Relaxed crystal structures

TiTaSi4 (F222), relaxed in r2SCAN:
{"group": "F222", "cell": {"a": 8.299, "b": 4.79, "c": 8.583}, "sites": [["Ti", "4a", 0, 0, 0], ["Ta", "4c", 0.25, 0.25, 0.25], ["Si", "8e", 0.3465, 0, 0], ["Si", "8j", 0.5897, 0.25, 0.25]]}

TiTaAl6 (P4/mmm), relaxed in r2SCAN:
{"group": "P4/mmm", "cell": {"a": 3.827, "c": 8.57}, "sites": [["Ti", "1a", 0, 0, 0], ["Ta", "1d", 0.5, 0.5, 0.5], ["Al", "1b", 0, 0, 0.5], ["Al", "1c", 0.5, 0.5, 0], ["Al", "4i", 0, 0.5, 0.2493]]}

TiTaGe4 (F222), relaxed in r2SCAN:
{"group": "F222", "cell": {"a": 8.689, "b": 5.036, "c": 8.795}, "sites": [["Ti", "4a", 0, 0, 0], ["Ta", "4c", 0.25, 0.25, 0.25], ["Ge", "8e", 0.34, 0, 0], ["Ge", "8j", 0.5849, 0.25, 0.25]]}

Ti3NbC4 (Pm-3m), relaxed in r2SCAN:
{"group": "Pm-3m", "cell": {"a": 4.375}, "sites": [["Nb", "1a", 0, 0, 0], ["Ti", "3c", 0, 0.5, 0.5], ["C", "1b", 0.5, 0.5, 0.5], ["C", "3d", 0.5, 0, 0]]}

TiTa2Si6 (C222), relaxed in r2SCAN:
{"group": "C222", "cell": {"a": 4.748, "b": 8.255, "c": 6.557}, "sites": [["Ti", "2b", 0, 0.5, 0], ["Ta", "4k", 0.25, 0.25, 0.334], ["Si", "4g", 0, 0.1555, 0], ["Si", "8l", 0.2437, 0.9206, 0.3309]]}

Ti3NbC4 (I4/mmm), relaxed in r2SCAN:
{"group": "I4/mmm", "cell": {"a": 4.378, "c": 8.741}, "sites": [["Nb", "2a", 0, 0, 0], ["Ti", "2b", 0, 0, 0.5], ["Ti", "4d", 0, 0.5, 0.25], ["C", "4c", 0, 0.5, 0], ["C", "4e", 0, 0, 0.252]]}
